Relaxed structures from a DFT study of these cases:
- a 2-atom Pt cluster on bare wurtzite ZnO(10-10)
- a single Pt adatom on bare wurtzite ZnO(10-10)
- a 3-atom Pt cluster on bare wurtzite ZnO(10-10)
- a 4-atom Pt cluster on bare wurtzite ZnO(10-10)
- a 5-atom Pt cluster on bare wurtzite ZnO(10-10)
- a 6-atom Pt cluster on bare wurtzite ZnO(10-10)

They can include metastable forms and reference structures, such as a clean host or a free molecule. Learned potentials proposed many of the starting structures, and made any amorphous part.

A slab (O64Pt5Zn64), relaxed in rev-vdW-DF2 with the first 64 atoms held:
133
Lattice="12.9027 0 0 0 10.3924 0 0 0 27.8" pbc="T T F"
O 1.607 1.972 2
O 4.833 1.972 2
O 8.059 1.972 2
O 11.284 1.972 2
O 1.607 7.168 2
O 4.833 7.168 2
O 8.059 7.168 2
O 11.284 7.168 2
Zn 1.607 0.163 2.344
Zn 4.833 0.163 2.344
Zn 8.059 0.163 2.344
Zn 11.284 0.163 2.344
Zn 1.607 5.359 2.344
Zn 4.833 5.359 2.344
Zn 8.059 5.359 2.344
Zn 11.284 5.359 2.344
Zn 3.22 2.578 2.815
Zn 6.446 2.578 2.815
Zn 9.671 2.578 2.815
Zn 12.897 2.578 2.815
Zn 3.22 7.774 2.815
Zn 6.446 7.774 2.815
Zn 9.671 7.774 2.815
Zn 12.897 7.774 2.815
O 3.22 4.541 2.964
O 6.446 4.541 2.964
O 9.671 4.541 2.964
O 12.897 4.541 2.964
O 3.22 9.737 2.964
O 6.446 9.737 2.964
O 9.671 9.737 2.964
O 12.897 9.737 2.964
O 3.22 1.941 4.765
O 6.446 1.941 4.765
O 9.671 1.941 4.765
O 12.897 1.941 4.765
O 3.22 7.137 4.765
O 6.446 7.137 4.765
O 9.671 7.137 4.765
O 12.897 7.137 4.765
Zn 3.22 5.179 4.878
Zn 6.446 5.179 4.878
Zn 9.671 5.179 4.878
Zn 12.897 5.179 4.878
Zn 3.22 10.376 4.878
Zn 6.446 10.376 4.878
Zn 9.671 10.376 4.878
Zn 12.897 10.376 4.878
Zn 1.607 2.556 5.675
Zn 4.833 2.556 5.675
Zn 8.059 2.556 5.675
Zn 11.284 2.556 5.675
Zn 1.607 7.752 5.675
Zn 4.833 7.752 5.675
Zn 8.059 7.752 5.675
Zn 11.284 7.752 5.675
O 1.607 4.53 5.758
O 4.833 4.53 5.758
O 8.059 4.53 5.758
O 11.284 4.53 5.758
O 1.607 9.726 5.758
O 4.833 9.726 5.758
O 8.059 9.726 5.758
O 11.284 9.726 5.758
O 1.599 1.926 7.554
O 4.847 1.934 7.575
O 8.06 1.946 7.625
O 11.282 1.941 7.589
O 4.856 7.136 7.582
O 8.057 7.128 7.594
O 11.264 7.136 7.583
O 1.604 7.152 7.596
Zn 4.865 5.143 7.657
Zn 8.056 5.125 7.679
Zn 11.254 5.141 7.66
Zn 1.601 5.158 7.655
Zn 1.61 10.351 7.657
Zn 4.854 10.357 7.655
Zn 8.056 10.359 7.675
Zn 11.266 10.362 7.654
Zn 0.009 2.602 8.525
Zn 3.21 2.601 8.483
Zn 3.239 7.725 8.506
Zn 9.663 7.743 8.533
Zn 12.876 7.728 8.513
Zn 6.454 7.751 8.534
Zn 6.418 2.55 8.593
Zn 9.7 2.561 8.589
O 6.448 4.531 8.634
O 9.664 4.54 8.633
O 3.231 4.576 8.558
O 12.883 4.577 8.572
O 3.238 9.703 8.599
O 12.883 9.71 8.604
O 6.442 9.733 8.667
O 9.674 9.727 8.652
O 3.187 1.978 10.317
Zn 3.258 0.042 10.441
Zn 12.895 0.056 10.44
O 0.069 1.998 10.381
O 3.274 7.072 10.439
O 6.397 1.943 10.526
O 9.709 1.945 10.518
Zn 3.249 5.021 10.535
O 6.44 7.088 10.466
O 9.685 7.097 10.473
O 12.832 7.083 10.452
Zn 9.598 0 10.569
Zn 12.845 5.023 10.558
Zn 6.415 5.067 10.615
Zn 9.702 5.072 10.621
Zn 6.501 10.386 10.597
Zn 8.055 2.73 11.148
Zn 1.606 7.654 11.114
Zn 8.059 7.868 11.146
Zn 4.843 7.822 11.202
Zn 11.27 7.88 11.188
O 1.622 9.569 11.269
O 1.6 4.606 11.383
Zn 4.696 2.578 11.523
Zn 11.406 2.552 11.538
Zn 1.653 2.678 11.487
O 11.281 4.444 11.473
O 4.819 4.476 11.478
O 8.055 4.565 11.474
O 8.06 9.698 11.496
O 11.254 9.753 11.511
O 4.87 9.686 11.552
Pt 1.579 0.442 12.906
Pt 4.095 0.583 13
Pt 12.008 0.567 13.058
Pt 2.816 2.587 13.853
Pt 0.444 1.925 14.681

A slab (O64Pt6Zn64), relaxed in r2SCAN+rVV10 with the first 64 atoms held:
134
Lattice="12.9027 0 0 0 10.3924 0 0 0 27.8" pbc="T T F"
O 1.607 1.972 2
O 4.833 1.972 2
O 8.059 1.972 2
O 11.284 1.972 2
O 1.607 7.168 2
O 4.833 7.168 2
O 8.059 7.168 2
O 11.284 7.168 2
Zn 1.607 0.163 2.344
Zn 4.833 0.163 2.344
Zn 8.059 0.163 2.344
Zn 11.284 0.163 2.344
Zn 1.607 5.359 2.344
Zn 4.833 5.359 2.344
Zn 8.059 5.359 2.344
Zn 11.284 5.359 2.344
Zn 3.22 2.578 2.815
Zn 6.446 2.578 2.815
Zn 9.671 2.578 2.815
Zn 12.897 2.578 2.815
Zn 3.22 7.774 2.815
Zn 6.446 7.774 2.815
Zn 9.671 7.774 2.815
Zn 12.897 7.774 2.815
O 3.22 4.541 2.964
O 6.446 4.541 2.964
O 9.671 4.541 2.964
O 12.897 4.541 2.964
O 3.22 9.737 2.964
O 6.446 9.737 2.964
O 9.671 9.737 2.964
O 12.897 9.737 2.964
O 3.22 1.941 4.765
O 6.446 1.941 4.765
O 9.671 1.941 4.765
O 12.897 1.941 4.765
O 3.22 7.137 4.765
O 6.446 7.137 4.765
O 9.671 7.137 4.765
O 12.897 7.137 4.765
Zn 3.22 5.179 4.878
Zn 6.446 5.179 4.878
Zn 9.671 5.179 4.878
Zn 12.897 5.179 4.878
Zn 3.22 10.376 4.878
Zn 6.446 10.376 4.878
Zn 9.671 10.376 4.878
Zn 12.897 10.376 4.878
Zn 1.607 2.556 5.675
Zn 4.833 2.556 5.675
Zn 8.059 2.556 5.675
Zn 11.284 2.556 5.675
Zn 1.607 7.752 5.675
Zn 4.833 7.752 5.675
Zn 8.059 7.752 5.675
Zn 11.284 7.752 5.675
O 1.607 4.53 5.758
O 4.833 4.53 5.758
O 8.059 4.53 5.758
O 11.284 4.53 5.758
O 1.607 9.726 5.758
O 4.833 9.726 5.758
O 8.059 9.726 5.758
O 11.284 9.726 5.758
O 4.801 1.917 7.535
O 8.059 1.909 7.503
O 11.316 1.917 7.535
O 1.607 1.943 7.601
Zn 1.607 5.136 7.648
Zn 4.784 5.175 7.612
Zn 8.059 5.189 7.607
Zn 11.333 5.175 7.612
O 1.607 7.127 7.573
O 4.839 7.151 7.578
O 8.059 7.156 7.57
O 11.278 7.151 7.578
Zn 4.83 10.349 7.644
Zn 8.058 10.348 7.643
Zn 11.287 10.349 7.644
Zn 1.607 10.365 7.656
Zn 6.44 2.592 8.367
Zn 9.677 2.591 8.368
Zn 3.247 2.559 8.531
Zn 12.87 2.559 8.532
O 6.432 4.559 8.455
O 9.685 4.559 8.454
Zn 3.219 7.762 8.473
Zn 6.461 7.758 8.5
Zn 9.656 7.758 8.501
Zn 12.899 7.762 8.472
O 3.217 4.531 8.56
O 12.9 4.531 8.56
O 3.228 9.727 8.6
O 6.443 9.714 8.587
O 9.674 9.715 8.587
O 12.889 9.727 8.6
O 6.482 1.933 10.164
O 9.635 1.934 10.166
Zn 6.276 5.122 10.329
Zn 9.842 5.123 10.329
O 3.282 1.942 10.437
O 12.834 1.942 10.437
O 3.224 7.09 10.388
O 6.447 7.109 10.399
O 9.671 7.109 10.4
O 12.894 7.089 10.388
Zn 0.004 5.08 10.521
Zn 3.211 5.081 10.521
Zn 0.014 10.39 10.517
Zn 3.199 10.39 10.517
Zn 6.471 10.378 10.451
Zn 9.646 10.378 10.452
Zn 1.607 2.682 11.015
O 8.059 4.612 10.994
Zn 1.607 7.91 10.998
Zn 4.834 7.823 11.081
Zn 11.285 7.822 11.081
Zn 8.058 2.586 11.154
O 1.607 4.508 11.35
O 4.823 4.475 11.313
O 11.295 4.477 11.313
O 1.607 9.723 11.342
Zn 4.998 2.585 11.369
Zn 11.118 2.587 11.372
Zn 8.059 7.523 11.427
O 8.058 9.486 11.392
O 4.793 9.665 11.454
O 11.323 9.664 11.454
Pt 8.06 0.645 12.804
Pt 5.576 0.637 12.872
Pt 10.543 0.637 12.872
Pt 8.063 5.102 12.851
Pt 6.715 2.842 13.441
Pt 9.402 2.838 13.448

A slab (O64Pt6Zn64), relaxed in r2SCAN+rVV10 with the first 64 atoms held:
134
Lattice="12.9027 0 0 0 10.3924 0 0 0 27.8" pbc="T T F"
O 1.607 1.972 2
O 4.833 1.972 2
O 8.059 1.972 2
O 11.284 1.972 2
O 1.607 7.168 2
O 4.833 7.168 2
O 8.059 7.168 2
O 11.284 7.168 2
Zn 1.607 0.163 2.344
Zn 4.833 0.163 2.344
Zn 8.059 0.163 2.344
Zn 11.284 0.163 2.344
Zn 1.607 5.359 2.344
Zn 4.833 5.359 2.344
Zn 8.059 5.359 2.344
Zn 11.284 5.359 2.344
Zn 3.22 2.578 2.815
Zn 6.446 2.578 2.815
Zn 9.671 2.578 2.815
Zn 12.897 2.578 2.815
Zn 3.22 7.774 2.815
Zn 6.446 7.774 2.815
Zn 9.671 7.774 2.815
Zn 12.897 7.774 2.815
O 3.22 4.541 2.964
O 6.446 4.541 2.964
O 9.671 4.541 2.964
O 12.897 4.541 2.964
O 3.22 9.737 2.964
O 6.446 9.737 2.964
O 9.671 9.737 2.964
O 12.897 9.737 2.964
O 3.22 1.941 4.765
O 6.446 1.941 4.765
O 9.671 1.941 4.765
O 12.897 1.941 4.765
O 3.22 7.137 4.765
O 6.446 7.137 4.765
O 9.671 7.137 4.765
O 12.897 7.137 4.765
Zn 3.22 5.179 4.878
Zn 6.446 5.179 4.878
Zn 9.671 5.179 4.878
Zn 12.897 5.179 4.878
Zn 3.22 10.376 4.878
Zn 6.446 10.376 4.878
Zn 9.671 10.376 4.878
Zn 12.897 10.376 4.878
Zn 1.607 2.556 5.675
Zn 4.833 2.556 5.675
Zn 8.059 2.556 5.675
Zn 11.284 2.556 5.675
Zn 1.607 7.752 5.675
Zn 4.833 7.752 5.675
Zn 8.059 7.752 5.675
Zn 11.284 7.752 5.675
O 1.607 4.53 5.758
O 4.833 4.53 5.758
O 8.059 4.53 5.758
O 11.284 4.53 5.758
O 1.607 9.726 5.758
O 4.833 9.726 5.758
O 8.059 9.726 5.758
O 11.284 9.726 5.758
O 1.638 1.917 7.536
O 8.027 1.917 7.535
O 11.284 1.91 7.504
O 4.833 1.942 7.599
Zn 4.833 5.138 7.647
Zn 1.655 5.174 7.612
Zn 8.011 5.174 7.612
Zn 11.284 5.185 7.607
O 4.833 7.129 7.574
O 1.6 7.15 7.578
O 8.065 7.15 7.578
O 11.284 7.153 7.568
Zn 1.609 10.35 7.643
Zn 8.056 10.35 7.643
Zn 11.284 10.35 7.642
Zn 4.833 10.363 7.656
Zn -0.001 2.592 8.372
Zn 9.666 2.592 8.372
Zn 3.193 2.559 8.529
Zn 6.472 2.559 8.529
O 0.009 4.559 8.456
O 9.657 4.559 8.457
Zn 3.22 7.763 8.472
Zn 6.446 7.763 8.472
Zn 9.688 7.754 8.501
Zn 12.879 7.754 8.501
O 3.224 4.531 8.558
O 6.442 4.531 8.558
O 3.212 9.728 8.6
O 6.454 9.728 8.6
O 9.67 9.712 8.584
O 12.898 9.712 8.584
O 9.708 1.925 10.166
O 12.86 1.926 10.166
Zn 0.164 5.128 10.332
Zn 9.502 5.127 10.333
O 3.161 1.942 10.435
O 6.504 1.941 10.435
O 3.212 7.092 10.387
O 6.454 7.092 10.388
O 9.673 7.112 10.401
O 12.894 7.112 10.401
Zn 9.698 10.37 10.447
Zn 12.869 10.37 10.447
Zn 3.227 5.083 10.518
Zn 6.439 5.083 10.518
Zn 3.243 10.39 10.517
Zn 6.422 10.389 10.517
Zn 4.832 2.691 11.013
O 11.285 4.6 10.988
Zn 4.833 7.902 10.997
Zn 1.605 7.831 11.081
Zn 8.06 7.831 11.081
Zn 11.284 2.579 11.158
O 1.618 4.471 11.308
O 4.833 4.517 11.346
O 8.048 4.471 11.308
O 4.833 9.716 11.341
Zn 1.444 2.582 11.363
Zn 8.22 2.581 11.361
O 11.283 9.485 11.396
Zn 11.284 7.518 11.451
O 1.644 9.673 11.454
O 8.022 9.673 11.454
Pt 11.285 0.644 12.807
Pt 11.287 5.112 12.838
Pt 0.864 0.644 12.877
Pt 8.802 0.645 12.877
Pt 9.943 2.847 13.451
Pt 12.624 2.844 13.456

A slab (O64Pt6Zn64), relaxed in r2SCAN+rVV10 with the first 64 atoms held:
134
Lattice="12.9027 0 0 0 10.3924 0 0 0 27.8" pbc="T T F"
O 1.607 1.972 2
O 4.833 1.972 2
O 8.059 1.972 2
O 11.284 1.972 2
O 1.607 7.168 2
O 4.833 7.168 2
O 8.059 7.168 2
O 11.284 7.168 2
Zn 1.607 0.163 2.344
Zn 4.833 0.163 2.344
Zn 8.059 0.163 2.344
Zn 11.284 0.163 2.344
Zn 1.607 5.359 2.344
Zn 4.833 5.359 2.344
Zn 8.059 5.359 2.344
Zn 11.284 5.359 2.344
Zn 3.22 2.578 2.815
Zn 6.446 2.578 2.815
Zn 9.671 2.578 2.815
Zn 12.897 2.578 2.815
Zn 3.22 7.774 2.815
Zn 6.446 7.774 2.815
Zn 9.671 7.774 2.815
Zn 12.897 7.774 2.815
O 3.22 4.541 2.964
O 6.446 4.541 2.964
O 9.671 4.541 2.964
O 12.897 4.541 2.964
O 3.22 9.737 2.964
O 6.446 9.737 2.964
O 9.671 9.737 2.964
O 12.897 9.737 2.964
O 3.22 1.941 4.765
O 6.446 1.941 4.765
O 9.671 1.941 4.765
O 12.897 1.941 4.765
O 3.22 7.137 4.765
O 6.446 7.137 4.765
O 9.671 7.137 4.765
O 12.897 7.137 4.765
Zn 3.22 5.179 4.878
Zn 6.446 5.179 4.878
Zn 9.671 5.179 4.878
Zn 12.897 5.179 4.878
Zn 3.22 10.376 4.878
Zn 6.446 10.376 4.878
Zn 9.671 10.376 4.878
Zn 12.897 10.376 4.878
Zn 1.607 2.556 5.675
Zn 4.833 2.556 5.675
Zn 8.059 2.556 5.675
Zn 11.284 2.556 5.675
Zn 1.607 7.752 5.675
Zn 4.833 7.752 5.675
Zn 8.059 7.752 5.675
Zn 11.284 7.752 5.675
O 1.607 4.53 5.758
O 4.833 4.53 5.758
O 8.059 4.53 5.758
O 11.284 4.53 5.758
O 1.607 9.726 5.758
O 4.833 9.726 5.758
O 8.059 9.726 5.758
O 11.284 9.726 5.758
O 1.588 1.923 7.519
O 4.879 1.932 7.535
O 11.267 1.923 7.547
O 8.066 1.95 7.602
Zn 1.562 5.182 7.602
Zn 4.9 5.175 7.601
O 4.86 7.145 7.563
O 8.052 7.113 7.57
O 11.271 7.122 7.563
O 1.594 7.152 7.568
Zn 1.576 10.358 7.638
Zn 4.865 10.367 7.623
Zn 8.049 5.123 7.669
Zn 11.258 5.14 7.653
Zn 11.282 10.349 7.654
Zn 8.069 10.368 7.655
Zn 3.223 2.589 8.35
Zn 12.885 2.597 8.429
O 3.231 4.555 8.382
Zn 3.229 7.785 8.396
Zn 6.436 2.576 8.52
Zn 6.463 7.764 8.483
Zn 9.664 7.762 8.464
Zn 12.871 7.758 8.466
O 3.233 9.728 8.508
Zn 9.71 2.546 8.551
O 6.423 4.548 8.628
O 9.659 4.516 8.571
O 12.9 4.563 8.551
O 6.444 9.729 8.598
O 9.671 9.725 8.589
O 12.894 9.713 8.59
O 0.009 1.969 10.249
O 3.237 1.97 10.163
Zn 3.267 5.144 10.21
Zn 3.239 0.046 10.349
O 3.254 7.121 10.31
O 6.416 1.977 10.429
O 12.875 7.048 10.372
O 6.425 7.08 10.407
O 9.669 7.076 10.37
Zn 6.492 0.022 10.504
Zn 12.855 0.036 10.512
O 9.741 1.938 10.463
Zn 12.876 5.047 10.515
Zn 9.677 5.082 10.537
Zn 6.373 5.085 10.597
Zn 9.691 10.373 10.556
Zn 8.096 2.711 11.028
Zn 1.6 7.753 10.986
Zn 4.832 7.871 11.039
Zn 8.066 7.896 10.991
Zn 11.275 7.89 11.007
Zn 1.611 2.541 11.184
O 1.728 4.576 11.244
O 1.657 9.611 11.218
O 11.285 4.48 11.327
O 8.055 9.711 11.328
Zn 4.735 2.526 11.367
O 4.663 4.522 11.405
O 8.021 4.537 11.351
O 4.825 9.715 11.354
O 11.303 9.7 11.373
Zn 11.414 2.594 11.454
Pt 1.782 0.59 12.788
Pt 3.033 3.898 12.818
Pt 4.371 0.614 12.946
Pt 12.36 1.342 13.394
Pt 1.532 2.534 14.266
Pt 4.057 2.478 14.567

A slab (O64Pt6Zn64, net moment 2 μB), relaxed in r2SCAN+rVV10 with the first 64 atoms held:
134
Lattice="12.9027 0 0 0 10.3924 0 0 0 27.8" pbc="T T F"
O 1.607 1.972 2
O 4.833 1.972 2
O 8.059 1.972 2
O 11.284 1.972 2
O 1.607 7.168 2
O 4.833 7.168 2
O 8.059 7.168 2
O 11.284 7.168 2
Zn 1.607 0.163 2.344
Zn 4.833 0.163 2.344
Zn 8.059 0.163 2.344
Zn 11.284 0.163 2.344
Zn 1.607 5.359 2.344
Zn 4.833 5.359 2.344
Zn 8.059 5.359 2.344
Zn 11.284 5.359 2.344
Zn 3.22 2.578 2.815
Zn 6.446 2.578 2.815
Zn 9.671 2.578 2.815
Zn 12.897 2.578 2.815
Zn 3.22 7.774 2.815
Zn 6.446 7.774 2.815
Zn 9.671 7.774 2.815
Zn 12.897 7.774 2.815
O 3.22 4.541 2.964
O 6.446 4.541 2.964
O 9.671 4.541 2.964
O 12.897 4.541 2.964
O 3.22 9.737 2.964
O 6.446 9.737 2.964
O 9.671 9.737 2.964
O 12.897 9.737 2.964
O 3.22 1.941 4.765
O 6.446 1.941 4.765
O 9.671 1.941 4.765
O 12.897 1.941 4.765
O 3.22 7.137 4.765
O 6.446 7.137 4.765
O 9.671 7.137 4.765
O 12.897 7.137 4.765
Zn 3.22 5.179 4.878
Zn 6.446 5.179 4.878
Zn 9.671 5.179 4.878
Zn 12.897 5.179 4.878
Zn 3.22 10.376 4.878
Zn 6.446 10.376 4.878
Zn 9.671 10.376 4.878
Zn 12.897 10.376 4.878
Zn 1.607 2.556 5.675
Zn 4.833 2.556 5.675
Zn 8.059 2.556 5.675
Zn 11.284 2.556 5.675
Zn 1.607 7.752 5.675
Zn 4.833 7.752 5.675
Zn 8.059 7.752 5.675
Zn 11.284 7.752 5.675
O 1.607 4.53 5.758
O 4.833 4.53 5.758
O 8.059 4.53 5.758
O 11.284 4.53 5.758
O 1.607 9.726 5.758
O 4.833 9.726 5.758
O 8.059 9.726 5.758
O 11.284 9.726 5.758
O 1.606 1.939 7.524
O 4.854 1.938 7.549
O 11.265 1.932 7.548
O 1.61 7.136 7.549
O 4.851 7.119 7.546
O 11.27 7.115 7.546
O 8.058 1.935 7.604
Zn 4.846 5.144 7.639
Zn 1.603 5.169 7.619
O 8.057 7.115 7.561
Zn 1.598 10.377 7.625
Zn 4.85 10.37 7.629
Zn 11.26 10.363 7.631
Zn 8.062 5.126 7.655
Zn 11.286 5.139 7.651
Zn 8.057 10.355 7.65
Zn 3.222 2.591 8.422
Zn 12.891 2.6 8.416
Zn 3.23 7.772 8.41
Zn 12.891 7.76 8.42
Zn 6.423 2.566 8.535
Zn 9.697 2.551 8.541
O 3.202 4.557 8.549
Zn 6.45 7.74 8.461
Zn 9.668 7.74 8.456
O 3.223 9.728 8.524
O 12.884 9.72 8.531
O 6.442 4.53 8.563
O 9.68 4.516 8.553
O 0.023 4.56 8.574
O 6.435 9.713 8.589
O 9.674 9.711 8.591
O 0.018 1.891 10.206
O 3.196 1.876 10.211
O 12.822 7.131 10.28
O 3.323 7.178 10.283
O 6.385 1.951 10.445
Zn 3.284 5.168 10.425
O 9.646 7.041 10.357
O 6.46 7.066 10.375
Zn 3.198 10.308 10.402
Zn 12.866 10.309 10.406
Zn 6.495 0.014 10.485
O 9.73 1.931 10.451
Zn 9.705 5.038 10.52
Zn 6.418 5.058 10.533
Zn 12.872 5.127 10.495
Zn 9.627 10.381 10.506
Zn 8.061 2.691 11.022
Zn 11.241 7.801 11.016
Zn 4.891 7.878 11.03
Zn 8.066 7.883 10.995
Zn 1.589 2.311 11.22
Zn 1.613 7.492 11.184
O 11.328 4.432 11.302
O 4.789 4.452 11.314
O 8.06 4.518 11.329
O 1.581 9.439 11.263
O 8.047 9.697 11.34
Zn 4.657 2.565 11.403
Zn 11.444 2.552 11.434
O 11.217 9.628 11.404
O 4.873 9.719 11.402
O 1.63 5.486 11.537
Pt 1.666 0.395 12.845
Pt 4.164 0.589 12.918
Pt 12.018 0.557 12.865
Pt 2.097 4.026 12.856
Pt 0.262 2.55 13.836
Pt 2.836 2.143 14.352

A slab (O64Pt6Zn64), relaxed in PBEsol with the first 64 atoms held:
134
Lattice="12.9027 0 0 0 10.3924 0 0 0 27.8" pbc="T T F"
O 1.607 1.972 2
O 4.833 1.972 2
O 8.059 1.972 2
O 11.284 1.972 2
O 1.607 7.168 2
O 4.833 7.168 2
O 8.059 7.168 2
O 11.284 7.168 2
Zn 1.607 0.163 2.344
Zn 4.833 0.163 2.344
Zn 8.059 0.163 2.344
Zn 11.284 0.163 2.344
Zn 1.607 5.359 2.344
Zn 4.833 5.359 2.344
Zn 8.059 5.359 2.344
Zn 11.284 5.359 2.344
Zn 3.22 2.578 2.815
Zn 6.446 2.578 2.815
Zn 9.671 2.578 2.815
Zn 12.897 2.578 2.815
Zn 3.22 7.774 2.815
Zn 6.446 7.774 2.815
Zn 9.671 7.774 2.815
Zn 12.897 7.774 2.815
O 3.22 4.541 2.964
O 6.446 4.541 2.964
O 9.671 4.541 2.964
O 12.897 4.541 2.964
O 3.22 9.737 2.964
O 6.446 9.737 2.964
O 9.671 9.737 2.964
O 12.897 9.737 2.964
O 3.22 1.941 4.765
O 6.446 1.941 4.765
O 9.671 1.941 4.765
O 12.897 1.941 4.765
O 3.22 7.137 4.765
O 6.446 7.137 4.765
O 9.671 7.137 4.765
O 12.897 7.137 4.765
Zn 3.22 5.179 4.878
Zn 6.446 5.179 4.878
Zn 9.671 5.179 4.878
Zn 12.897 5.179 4.878
Zn 3.22 10.376 4.878
Zn 6.446 10.376 4.878
Zn 9.671 10.376 4.878
Zn 12.897 10.376 4.878
Zn 1.607 2.556 5.675
Zn 4.833 2.556 5.675
Zn 8.059 2.556 5.675
Zn 11.284 2.556 5.675
Zn 1.607 7.752 5.675
Zn 4.833 7.752 5.675
Zn 8.059 7.752 5.675
Zn 11.284 7.752 5.675
O 1.607 4.53 5.758
O 4.833 4.53 5.758
O 8.059 4.53 5.758
O 11.284 4.53 5.758
O 1.607 9.726 5.758
O 4.833 9.726 5.758
O 8.059 9.726 5.758
O 11.284 9.726 5.758
O 1.639 1.918 7.54
O 8.027 1.918 7.54
O 11.284 1.909 7.508
O 4.833 1.943 7.604
Zn 1.654 5.174 7.616
Zn 8.012 5.174 7.617
Zn 11.284 5.187 7.61
O 4.833 7.129 7.577
O 1.6 7.151 7.582
O 8.066 7.151 7.582
O 11.284 7.157 7.577
Zn 1.608 10.349 7.649
Zn 8.058 10.349 7.649
Zn 11.284 10.348 7.649
Zn 4.833 5.137 7.65
Zn 4.833 10.364 7.659
Zn 0 2.591 8.38
Zn 9.666 2.591 8.379
Zn 3.194 2.559 8.54
Zn 6.472 2.559 8.539
O 0.008 4.56 8.467
O 9.658 4.56 8.467
Zn 3.22 7.764 8.48
Zn 6.445 7.764 8.48
Zn 9.686 7.754 8.514
Zn 12.882 7.754 8.514
O 3.223 4.532 8.566
O 6.443 4.532 8.567
O 3.212 9.73 8.609
O 6.454 9.73 8.609
O 9.67 9.713 8.603
O 12.899 9.714 8.603
O 9.706 1.928 10.176
O 12.862 1.928 10.176
Zn 0.173 5.12 10.346
Zn 9.493 5.12 10.347
O 3.213 7.089 10.398
O 6.453 7.089 10.398
O 9.667 7.107 10.421
O 12.901 7.107 10.421
Zn 3.254 0.003 10.527
Zn 6.412 0.003 10.527
O 3.159 1.945 10.451
O 6.507 1.944 10.45
Zn 3.229 5.08 10.53
Zn 6.438 5.08 10.53
Zn 9.701 10.375 10.47
Zn 12.867 10.375 10.47
Zn 4.833 2.705 11.008
O 11.285 4.612 11.002
Zn 4.833 7.912 10.992
Zn 1.611 7.844 11.085
Zn 8.055 7.845 11.085
Zn 11.284 2.572 11.171
O 1.624 4.473 11.331
O 8.042 4.472 11.332
Zn 1.439 2.583 11.387
Zn 8.226 2.583 11.386
O 4.833 4.525 11.371
O 11.284 9.476 11.425
O 4.833 9.719 11.368
Zn 11.284 7.506 11.457
O 1.662 9.681 11.486
O 8.003 9.681 11.486
Pt 11.285 0.636 12.827
Pt 0.855 0.628 12.887
Pt 8.811 0.628 12.887
Pt 11.286 5.037 12.87
Pt 9.94 2.831 13.448
Pt 12.628 2.83 13.451

A slab (O64Pt6Zn64), relaxed in rev-vdW-DF2 with the first 64 atoms held:
134
Lattice="12.9027 0 0 0 10.3924 0 0 0 27.8" pbc="T T F"
O 1.607 1.972 2
O 4.833 1.972 2
O 8.059 1.972 2
O 11.284 1.972 2
O 1.607 7.168 2
O 4.833 7.168 2
O 8.059 7.168 2
O 11.284 7.168 2
Zn 1.607 0.163 2.344
Zn 4.833 0.163 2.344
Zn 8.059 0.163 2.344
Zn 11.284 0.163 2.344
Zn 1.607 5.359 2.344
Zn 4.833 5.359 2.344
Zn 8.059 5.359 2.344
Zn 11.284 5.359 2.344
Zn 3.22 2.578 2.815
Zn 6.446 2.578 2.815
Zn 9.671 2.578 2.815
Zn 12.897 2.578 2.815
Zn 3.22 7.774 2.815
Zn 6.446 7.774 2.815
Zn 9.671 7.774 2.815
Zn 12.897 7.774 2.815
O 3.22 4.541 2.964
O 6.446 4.541 2.964
O 9.671 4.541 2.964
O 12.897 4.541 2.964
O 3.22 9.737 2.964
O 6.446 9.737 2.964
O 9.671 9.737 2.964
O 12.897 9.737 2.964
O 3.22 1.941 4.765
O 6.446 1.941 4.765
O 9.671 1.941 4.765
O 12.897 1.941 4.765
O 3.22 7.137 4.765
O 6.446 7.137 4.765
O 9.671 7.137 4.765
O 12.897 7.137 4.765
Zn 3.22 5.179 4.878
Zn 6.446 5.179 4.878
Zn 9.671 5.179 4.878
Zn 12.897 5.179 4.878
Zn 3.22 10.376 4.878
Zn 6.446 10.376 4.878
Zn 9.671 10.376 4.878
Zn 12.897 10.376 4.878
Zn 1.607 2.556 5.675
Zn 4.833 2.556 5.675
Zn 8.059 2.556 5.675
Zn 11.284 2.556 5.675
Zn 1.607 7.752 5.675
Zn 4.833 7.752 5.675
Zn 8.059 7.752 5.675
Zn 11.284 7.752 5.675
O 1.607 4.53 5.758
O 4.833 4.53 5.758
O 8.059 4.53 5.758
O 11.284 4.53 5.758
O 1.607 9.726 5.758
O 4.833 9.726 5.758
O 8.059 9.726 5.758
O 11.284 9.726 5.758
O 11.284 1.914 7.533
O 1.635 1.923 7.565
O 4.833 1.947 7.626
O 8.031 1.923 7.565
Zn 1.653 5.163 7.64
Zn 8.013 5.163 7.64
Zn 11.284 5.176 7.631
O 4.833 7.132 7.6
O 1.599 7.152 7.604
O 8.066 7.152 7.604
O 11.284 7.157 7.595
Zn 4.833 5.13 7.675
Zn 1.611 10.341 7.672
Zn 8.055 10.341 7.672
Zn 11.284 10.341 7.669
Zn 4.833 10.357 7.684
Zn 9.668 2.568 8.456
Zn 12.9 2.568 8.456
O 0.005 4.553 8.522
O 9.661 4.554 8.522
Zn 3.219 7.752 8.538
Zn 6.446 7.751 8.538
Zn 3.193 2.55 8.595
Zn 6.472 2.55 8.594
O 3.223 4.536 8.626
O 6.443 4.536 8.626
Zn 9.688 7.744 8.569
Zn 12.88 7.745 8.568
O 9.669 9.717 8.649
O 12.899 9.717 8.649
O 3.213 9.732 8.666
O 6.453 9.732 8.666
O 9.705 1.928 10.278
O 12.864 1.928 10.279
Zn 0.159 5.116 10.409
Zn 9.508 5.116 10.41
O 3.157 1.947 10.525
O 6.508 1.947 10.524
O 3.214 7.097 10.476
O 6.452 7.097 10.476
O 9.681 7.114 10.491
O 12.887 7.115 10.491
Zn 9.695 10.362 10.538
Zn 12.872 10.362 10.538
Zn 3.23 5.077 10.609
Zn 6.437 5.077 10.609
Zn 3.248 10.384 10.602
Zn 6.418 10.384 10.602
O 11.285 4.606 11.143
Zn 4.833 7.901 11.142
Zn 4.833 2.689 11.152
Zn 1.601 7.811 11.223
Zn 8.065 7.812 11.223
Zn 11.284 2.567 11.307
O 1.612 4.493 11.434
O 8.055 4.492 11.435
Zn 1.448 2.588 11.512
Zn 8.217 2.587 11.51
O 4.833 4.527 11.49
O 11.283 9.495 11.523
O 4.833 9.729 11.485
Zn 11.284 7.506 11.602
O 1.643 9.676 11.579
O 8.022 9.677 11.579
Pt 0.876 0.625 13.037
Pt 8.791 0.626 13.038
Pt 11.285 0.629 12.977
Pt 11.287 5.097 13.015
Pt 9.929 2.848 13.623
Pt 12.64 2.844 13.627
